Relaxed structures from a DFT study of the ligand transfer F* + SiHCl(CH3)2 → H* + SiFCl(CH3)2, which hands H to a top Zn atom (originally bonded to 4 F and 1 O) on fluorinated wurtzite ZnO(10-10), with 11.9 F per nm²

They can include metastable forms and reference structures, such as a clean host or a free molecule. Learned potentials proposed many of the starting structures, and made any amorphous part.

A slab (C2ClF32H7O48SiZn64), relaxed in r2SCAN+rVV10 with the first 72 atoms held:
155
Lattice="12.232 0 0 -5.4269 10.9622 0 0 0 30" pbc="T T F"
F 7.604 2.604 6
F 3.189 5.344 6
F -1.225 8.085 6
F 6.592 10.825 6
F 5.708 0.108 6.566
F 1.293 2.848 6.566
F 9.11 5.589 6.566
F 4.696 8.329 6.566
Zn 0.763 1.065 7.164
Zn 8.58 3.806 7.164
Zn 4.166 6.546 7.164
Zn -0.249 9.287 7.164
Zn 6.806 1.475 7.353
Zn 2.391 4.216 7.353
Zn -2.023 6.957 7.353
Zn 5.794 9.697 7.353
O 2.419 0.333 7.753
O 10.237 3.073 7.753
O 5.822 5.814 7.753
O 1.407 8.554 7.753
F 8.484 0.379 7.923
F 4.069 3.119 7.923
F -0.345 5.86 7.923
F 7.472 8.6 7.923
O 11.643 0.29 8.563
Zn 10.093 1.431 8.645
O 7.228 3.031 8.563
Zn 5.678 4.171 8.645
O 2.813 5.771 8.563
Zn 1.264 6.912 8.645
O -1.601 8.512 8.563
Zn -3.151 9.652 8.645
Zn 3.641 1.34 8.679
Zn -0.774 4.081 8.679
Zn 7.043 6.822 8.679
Zn 2.629 9.562 8.679
F 5.519 0.695 8.988
F 1.105 3.436 8.988
F 8.922 6.176 8.988
F 4.507 8.917 8.988
Zn 12.2 0.006 10.413
Zn 7.785 2.747 10.413
Zn 3.371 5.487 10.413
Zn -1.044 8.228 10.413
O 9.46 1.704 10.505
O 5.045 4.444 10.505
O 0.63 7.185 10.505
O -3.784 9.925 10.505
O 3.331 1.725 10.573
O -1.083 4.466 10.573
O 6.734 7.206 10.573
O 2.319 9.947 10.573
Zn 6.114 0.017 10.766
Zn 1.699 2.757 10.766
Zn -2.716 5.498 10.766
Zn 5.102 8.238 10.766
Zn 9.171 0.023 11.44
Zn 10.832 2.724 11.447
Zn 4.756 2.763 11.44
Zn 0.342 5.504 11.44
Zn 6.417 5.465 11.447
Zn -4.073 8.244 11.44
Zn 2.002 8.205 11.447
Zn -2.412 10.946 11.447
O 0.27 1.677 11.48
O 6.446 1.766 11.519
O 8.087 4.417 11.48
O 2.031 4.507 11.519
O -2.384 7.247 11.519
O 3.673 7.158 11.48
O -0.742 9.898 11.48
O 5.433 9.988 11.519
O 2.488 0.298 13.347
O 8.659 0.388 13.309
Zn 0.798 1.317 13.344
O 10.296 3.032 13.341
O 4.258 3.131 13.318
Zn 8.608 4.065 13.349
O 5.887 5.772 13.349
O -0.156 5.874 13.298
Zn 4.207 6.808 13.347
O 1.467 8.516 13.34
O 7.647 8.609 13.309
Zn -0.214 9.554 13.347
Zn 6.978 1.408 13.378
Zn 2.581 4.152 13.374
Zn -1.835 6.887 13.367
Zn 5.971 9.631 13.379
Zn -0.484 4.11 14.018
Zn 3.906 1.391 14.082
Zn 7.323 6.854 14.054
Zn 2.899 9.598 14.052
O 5.542 0.342 14.218
O 1.145 3.071 14.195
O 8.961 5.822 14.196
O 4.538 8.563 14.218
O 11.681 0.332 14.346
O 7.253 3.075 14.334
O 2.862 5.814 14.34
O -1.578 8.559 14.319
Zn 9.999 1.363 14.417
Zn 5.578 4.113 14.449
Zn 1.179 6.839 14.415
Zn -3.253 9.592 14.416
F -1.038 4.827 15.778
F 6.718 7.518 15.841
F 2.301 10.24 15.841
F 3.313 2.084 15.864
Zn 1.425 2.719 16.099
Zn 9.322 5.432 16.081
Zn 4.832 8.184 16.113
Zn 0.42 10.929 16.113
Zn 0.084 0.076 16.207
Zn 7.893 2.783 16.185
Zn 3.469 5.542 16.21
Zn -0.935 8.264 16.155
O 9.439 1.636 16.265
O 5.034 4.418 16.313
O 0.618 7.143 16.254
O -3.803 9.877 16.271
F 1.778 4.538 16.794
F 6.27 1.741 16.858
F -2.549 7.219 16.87
F 5.285 9.952 16.897
O 8.099 4.446 17.016
O 0.21 1.739 17.069
O 3.615 7.202 17.078
O -0.747 9.883 17.07
Zn 9.036 0.094 17.474
Zn 0.166 5.599 17.5
Zn 8.008 8.303 17.456
Zn 4.621 2.864 17.551
Zn 6.454 5.179 17.605
Zn 1.941 7.964 17.597
Zn -2.415 10.588 17.648
Zn 10.778 2.457 17.655
F -1.087 4.3 18.183
F 3.633 1.349 18.274
F 6.915 6.948 18.277
F 2.515 9.705 18.279
H 3.3 3.844 18.617
F 9.841 1.228 18.826
F 5.783 3.824 18.826
F 0.98 6.77 18.808
F -3.398 9.399 18.824
H 3.139 6.506 19.942
Si 3.147 4.052 20.113
Cl 1.098 3.876 20.314
H 4.762 5.88 20.309
C 3.696 5.768 20.519
H 3.563 1.738 20.826
H 5.029 2.73 20.95
C 3.95 2.717 21.102
H 3.531 5.972 21.579
H 3.743 2.887 22.161

A slab (C2ClF32H7O48SiZn64), relaxed in r2SCAN+rVV10 with the first 72 atoms held:
155
Lattice="12.232 0 0 -5.4269 10.9622 0 0 0 30" pbc="T T F"
F 7.604 2.604 6
F 3.189 5.344 6
F -1.225 8.085 6
F 6.592 10.825 6
F 5.708 0.108 6.566
F 1.293 2.848 6.566
F 9.11 5.589 6.566
F 4.696 8.329 6.566
Zn 0.763 1.065 7.164
Zn 8.58 3.806 7.164
Zn 4.166 6.546 7.164
Zn -0.249 9.287 7.164
Zn 6.806 1.475 7.353
Zn 2.391 4.216 7.353
Zn -2.023 6.957 7.353
Zn 5.794 9.697 7.353
O 2.419 0.333 7.753
O 10.237 3.073 7.753
O 5.822 5.814 7.753
O 1.407 8.554 7.753
F 8.484 0.379 7.923
F 4.069 3.119 7.923
F -0.345 5.86 7.923
F 7.472 8.6 7.923
O 11.643 0.29 8.563
Zn 10.093 1.431 8.645
O 7.228 3.031 8.563
Zn 5.678 4.171 8.645
O 2.813 5.771 8.563
Zn 1.264 6.912 8.645
O -1.601 8.512 8.563
Zn -3.151 9.652 8.645
Zn 3.641 1.34 8.679
Zn -0.774 4.081 8.679
Zn 7.043 6.822 8.679
Zn 2.629 9.562 8.679
F 5.519 0.695 8.988
F 1.105 3.436 8.988
F 8.922 6.176 8.988
F 4.507 8.917 8.988
Zn 12.2 0.006 10.413
Zn 7.785 2.747 10.413
Zn 3.371 5.487 10.413
Zn -1.044 8.228 10.413
O 9.46 1.704 10.505
O 5.045 4.444 10.505
O 0.63 7.185 10.505
O -3.784 9.925 10.505
O 3.331 1.725 10.573
O -1.083 4.466 10.573
O 6.734 7.206 10.573
O 2.319 9.947 10.573
Zn 6.114 0.017 10.766
Zn 1.699 2.757 10.766
Zn -2.716 5.498 10.766
Zn 5.102 8.238 10.766
Zn 9.171 0.023 11.44
Zn 10.832 2.724 11.447
Zn 4.756 2.763 11.44
Zn 0.342 5.504 11.44
Zn 6.417 5.465 11.447
Zn -4.073 8.244 11.44
Zn 2.002 8.205 11.447
Zn -2.412 10.946 11.447
O 0.27 1.677 11.48
O 6.446 1.766 11.519
O 8.087 4.417 11.48
O 2.031 4.507 11.519
O -2.384 7.247 11.519
O 3.673 7.158 11.48
O -0.742 9.898 11.48
O 5.433 9.988 11.519
O 2.482 0.297 13.34
O 8.658 0.389 13.307
Zn 0.801 1.335 13.347
O 10.304 3.036 13.345
O 4.246 3.13 13.308
Zn 8.615 4.057 13.344
O 5.881 5.773 13.342
O -0.155 5.873 13.313
Zn 4.19 6.8 13.348
O 1.47 8.505 13.349
O 7.663 8.612 13.305
Zn -0.207 9.547 13.346
Zn 6.981 1.411 13.379
Zn 2.564 4.151 13.379
Zn -1.835 6.89 13.376
Zn 5.986 9.63 13.364
Zn 7.332 6.849 14.024
Zn 2.903 9.596 14.044
Zn 3.913 1.38 14.058
Zn -0.505 4.129 14.072
O 5.55 0.339 14.218
O 1.13 3.082 14.221
O 8.96 5.81 14.194
O 4.545 8.565 14.184
O 11.669 0.338 14.317
O 7.266 3.072 14.346
O 2.839 5.815 14.341
O -1.55 8.552 14.341
Zn 9.991 1.369 14.415
Zn 5.584 4.105 14.42
Zn -3.227 9.584 14.411
Zn 1.158 6.846 14.459
F 3.315 2.038 15.84
F -1.089 4.833 15.837
F 6.757 7.542 15.799
F 2.307 10.244 15.837
Zn 1.427 2.721 16.122
Zn 9.261 5.432 16.094
Zn 4.878 8.183 16.064
Zn 0.423 10.916 16.111
Zn 0.078 0.053 16.154
Zn 7.904 2.804 16.205
Zn 3.468 5.521 16.197
Zn -0.93 8.272 16.208
O 9.444 1.643 16.27
O 5.023 4.38 16.268
O 0.627 7.146 16.325
O -3.794 9.89 16.253
F -2.613 7.255 16.783
F 6.294 1.725 16.888
F 1.849 4.489 16.877
F 5.278 9.954 16.864
O 3.701 7.18 17.034
O 0.268 1.665 17.078
O 8.041 4.464 17.069
O -0.788 9.93 17.078
Zn 7.992 8.325 17.426
Zn 9.026 0.077 17.457
Zn 4.62 2.825 17.474
Zn 6.368 5.185 17.637
Zn 0.196 5.618 17.613
Zn 2.049 7.919 17.615
Zn -2.46 10.672 17.618
Zn 10.828 2.361 17.66
F -0.85 4.113 18.232
F 6.87 6.98 18.23
F 3.522 1.465 18.268
F 2.509 9.689 18.276
F 9.849 1.168 18.827
F 5.452 3.946 18.819
H -1.174 6.561 18.752
F 1.365 6.592 18.835
F -3.369 9.397 18.799
H 8.7 5.574 20.166
H 8.471 7.335 20.211
H -1.171 9.181 20.154
Si -1.37 6.744 20.252
H 0.4 8.424 20.506
C -3.169 6.507 20.601
C -0.67 8.388 20.714
Cl -0.33 5.237 21.185
H 8.906 6.456 21.681
H -0.819 8.574 21.779

A slab (C2ClF32H7O48SiZn64), relaxed in r2SCAN+rVV10 with the first 72 atoms held:
155
Lattice="12.232 0 0 -5.4269 10.9622 0 0 0 30" pbc="T T F"
F 7.604 2.604 6
F 3.189 5.344 6
F -1.225 8.085 6
F 6.592 10.825 6
F 5.708 0.108 6.566
F 1.293 2.848 6.566
F 9.11 5.589 6.566
F 4.696 8.329 6.566
Zn 0.763 1.065 7.164
Zn 8.58 3.806 7.164
Zn 4.166 6.546 7.164
Zn -0.249 9.287 7.164
Zn 6.806 1.475 7.353
Zn 2.391 4.216 7.353
Zn -2.023 6.957 7.353
Zn 5.794 9.697 7.353
O 2.419 0.333 7.753
O 10.237 3.073 7.753
O 5.822 5.814 7.753
O 1.407 8.554 7.753
F 8.484 0.379 7.923
F 4.069 3.119 7.923
F -0.345 5.86 7.923
F 7.472 8.6 7.923
O 11.643 0.29 8.563
Zn 10.093 1.431 8.645
O 7.228 3.031 8.563
Zn 5.678 4.171 8.645
O 2.813 5.771 8.563
Zn 1.264 6.912 8.645
O -1.601 8.512 8.563
Zn -3.151 9.652 8.645
Zn 3.641 1.34 8.679
Zn -0.774 4.081 8.679
Zn 7.043 6.822 8.679
Zn 2.629 9.562 8.679
F 5.519 0.695 8.988
F 1.105 3.436 8.988
F 8.922 6.176 8.988
F 4.507 8.917 8.988
Zn 12.2 0.006 10.413
Zn 7.785 2.747 10.413
Zn 3.371 5.487 10.413
Zn -1.044 8.228 10.413
O 9.46 1.704 10.505
O 5.045 4.444 10.505
O 0.63 7.185 10.505
O -3.784 9.925 10.505
O 3.331 1.725 10.573
O -1.083 4.466 10.573
O 6.734 7.206 10.573
O 2.319 9.947 10.573
Zn 6.114 0.017 10.766
Zn 1.699 2.757 10.766
Zn -2.716 5.498 10.766
Zn 5.102 8.238 10.766
Zn 9.171 0.023 11.44
Zn 10.832 2.724 11.447
Zn 4.756 2.763 11.44
Zn 0.342 5.504 11.44
Zn 6.417 5.465 11.447
Zn -4.073 8.244 11.44
Zn 2.002 8.205 11.447
Zn -2.412 10.946 11.447
O 0.27 1.677 11.48
O 6.446 1.766 11.519
O 8.087 4.417 11.48
O 2.031 4.507 11.519
O -2.384 7.247 11.519
O 3.673 7.158 11.48
O -0.742 9.898 11.48
O 5.433 9.988 11.519
O 2.483 0.296 13.339
O 8.658 0.387 13.306
Zn 0.802 1.332 13.347
O 10.308 3.034 13.347
O 4.245 3.133 13.309
Zn 8.614 4.047 13.336
O 5.883 5.775 13.344
O -0.154 5.869 13.322
Zn 4.192 6.801 13.348
O 7.663 8.604 13.31
Zn -0.192 9.554 13.338
Zn 6.981 1.407 13.376
Zn 2.562 4.154 13.381
Zn -1.835 6.891 13.374
O 1.478 8.501 13.353
Zn 5.99 9.625 13.364
Zn 7.331 6.849 14.046
Zn 2.903 9.598 14.049
Zn 3.911 1.38 14.054
Zn -0.505 4.127 14.082
O 5.55 0.343 14.217
O 1.131 3.08 14.219
O 8.96 5.798 14.172
O 4.544 8.565 14.187
O 11.671 0.333 14.316
O 7.262 3.068 14.34
O 2.842 5.816 14.348
O -1.536 8.562 14.315
Zn 9.998 1.363 14.409
Zn 5.584 4.107 14.42
Zn -3.22 9.579 14.413
Zn 1.159 6.846 14.47
F 3.327 2.042 15.84
F 6.73 7.507 15.832
F 2.299 10.258 15.837
F -1.086 4.801 15.874
Zn 1.437 2.71 16.117
Zn 9.256 5.431 16.072
Zn 4.86 8.185 16.067
Zn 0.41 10.918 16.112
Zn 0.079 0.046 16.154
Zn 7.906 2.784 16.188
Zn 3.476 5.517 16.202
Zn -0.929 8.286 16.185
O -3.797 9.89 16.244
O 9.45 1.632 16.265
O 5.04 4.384 16.276
O 0.614 7.143 16.34
F -2.686 7.312 16.57
F 6.3 1.72 16.894
F 1.854 4.479 16.862
F 5.272 9.953 16.872
O 0.265 1.665 17.071
O 8.066 4.438 17.055
O 3.7 7.173 17.05
O -0.815 9.939 17.068
Zn 9.021 0.07 17.457
Zn 4.633 2.83 17.479
Zn 8.007 8.334 17.452
Zn 10.825 2.36 17.641
Zn 6.402 5.176 17.632
Zn 0.185 5.6 17.605
Zn -2.477 10.684 17.634
Zn 2.04 7.878 17.656
F 3.53 1.48 18.276
F -0.812 4.084 18.298
F 6.974 6.932 18.281
F 2.517 9.666 18.273
F 9.816 1.197 18.826
F 5.489 3.94 18.826
F 1.388 6.497 18.841
F -3.5 9.517 18.812
Cl -1.596 6.93 19.168
H 8.921 4.128 19.396
C 8.804 4.587 20.378
H 7.887 5.182 20.37
Si -1.978 5.648 20.816
H -0.722 4.892 20.999
H 8.684 3.789 21.116
H -3.187 7.426 22.009
C -2.319 6.8 22.224
H -1.467 7.452 22.42
H -2.529 6.228 23.132

A slab (F31HO48Zn64), relaxed in r2SCAN+rVV10 with the first 72 atoms held:
144
Lattice="12.232 0 0 -5.4269 10.9622 0 0 0 30" pbc="T T F"
F 7.604 2.604 6
F 3.189 5.344 6
F -1.225 8.085 6
F 6.592 10.825 6
F 5.708 0.108 6.566
F 1.293 2.848 6.566
F 9.11 5.589 6.566
F 4.696 8.329 6.566
Zn 0.763 1.065 7.164
Zn 8.58 3.806 7.164
Zn 4.166 6.546 7.164
Zn -0.249 9.287 7.164
Zn 6.806 1.475 7.353
Zn 2.391 4.216 7.353
Zn -2.023 6.957 7.353
Zn 5.794 9.697 7.353
O 2.419 0.333 7.753
O 10.237 3.073 7.753
O 5.822 5.814 7.753
O 1.407 8.554 7.753
F 8.484 0.379 7.923
F 4.069 3.119 7.923
F -0.345 5.86 7.923
F 7.472 8.6 7.923
O 11.643 0.29 8.563
Zn 10.093 1.431 8.645
O 7.228 3.031 8.563
Zn 5.678 4.171 8.645
O 2.813 5.771 8.563
Zn 1.264 6.912 8.645
O -1.601 8.512 8.563
Zn -3.151 9.652 8.645
Zn 3.641 1.34 8.679
Zn -0.774 4.081 8.679
Zn 7.043 6.822 8.679
Zn 2.629 9.562 8.679
F 5.519 0.695 8.988
F 1.105 3.436 8.988
F 8.922 6.176 8.988
F 4.507 8.917 8.988
Zn 12.2 0.006 10.413
Zn 7.785 2.747 10.413
Zn 3.371 5.487 10.413
Zn -1.044 8.228 10.413
O 9.46 1.704 10.505
O 5.045 4.444 10.505
O 0.63 7.185 10.505
O -3.784 9.925 10.505
O 3.331 1.725 10.573
O -1.083 4.466 10.573
O 6.734 7.206 10.573
O 2.319 9.947 10.573
Zn 6.114 0.017 10.766
Zn 1.699 2.757 10.766
Zn -2.716 5.498 10.766
Zn 5.102 8.238 10.766
Zn 9.171 0.023 11.44
Zn 10.832 2.724 11.447
Zn 4.756 2.763 11.44
Zn 0.342 5.504 11.44
Zn 6.417 5.465 11.447
Zn -4.073 8.244 11.44
Zn 2.002 8.205 11.447
Zn -2.412 10.946 11.447
O 0.27 1.677 11.48
O 6.446 1.766 11.519
O 8.087 4.417 11.48
O 2.031 4.507 11.519
O -2.384 7.247 11.519
O 3.673 7.158 11.48
O -0.742 9.898 11.48
O 5.433 9.988 11.519
O 2.482 0.312 13.338
O 8.595 0.348 13.284
Zn 0.801 1.336 13.344
O 10.253 3.006 13.288
O 4.246 3.152 13.306
Zn 4.236 6.817 13.348
O 1.447 8.512 13.317
O 7.665 8.571 13.321
Zn -0.211 9.574 13.341
Zn 6.964 1.435 13.377
Zn 8.617 4.114 13.379
Zn 2.566 4.17 13.378
O -0.183 5.828 13.353
O 5.937 5.811 13.362
Zn -1.853 6.89 13.39
Zn 5.998 9.607 13.369
Zn -0.545 4.068 14.035
Zn 3.893 1.411 14.068
Zn 7.42 6.812 14.141
Zn 2.874 9.576 14.063
O 5.531 0.364 14.22
O 1.132 3.091 14.202
O 4.535 8.584 14.2
O 11.667 0.339 14.318
Zn 9.961 1.328 14.306
O 7.231 3.108 14.309
O 2.859 5.837 14.332
O -1.577 8.584 14.301
Zn 5.562 4.148 14.427
O 9.062 5.782 14.368
Zn 1.175 6.859 14.402
Zn -3.256 9.605 14.406
F 3.291 2.125 15.836
F 6.73 7.612 15.834
F -1.356 3.898 15.865
F 2.2 10.065 15.877
Zn 5.825 0.004 16.108
O 9.263 1.508 16.116
Zn 1.416 2.815 16.115
Zn 4.857 8.242 16.094
Zn 0.094 0.103 16.164
Zn 7.873 2.852 16.152
Zn 3.447 5.589 16.214
O 0.622 7.301 16.214
Zn -0.973 8.394 16.159
O -3.794 9.946 16.249
O 5.003 4.447 16.279
Zn 9.529 5.428 16.353
F -2.633 7.379 16.785
F 6.266 1.774 16.872
F 1.716 4.634 16.857
F 5.266 10.024 16.899
O 8.061 4.489 17.02
O 3.634 7.26 17.042
O 0.25 1.753 17.083
O -0.815 10.005 17.101
Zn 10.706 2.31 17.249
Zn 8.96 0.114 17.469
Zn 4.617 2.882 17.479
Zn 0.104 5.906 17.514
Zn 7.968 8.392 17.462
Zn 6.416 5.204 17.643
Zn 2.005 8.08 17.569
H -1.332 5.311 17.734
Zn -2.479 10.731 17.668
F 3.484 1.551 18.27
F 6.917 6.988 18.258
F 2.504 9.786 18.367
F 9.736 1.459 18.675
F 5.477 3.98 18.819
F 1.105 6.881 18.81
F -3.51 9.556 18.818
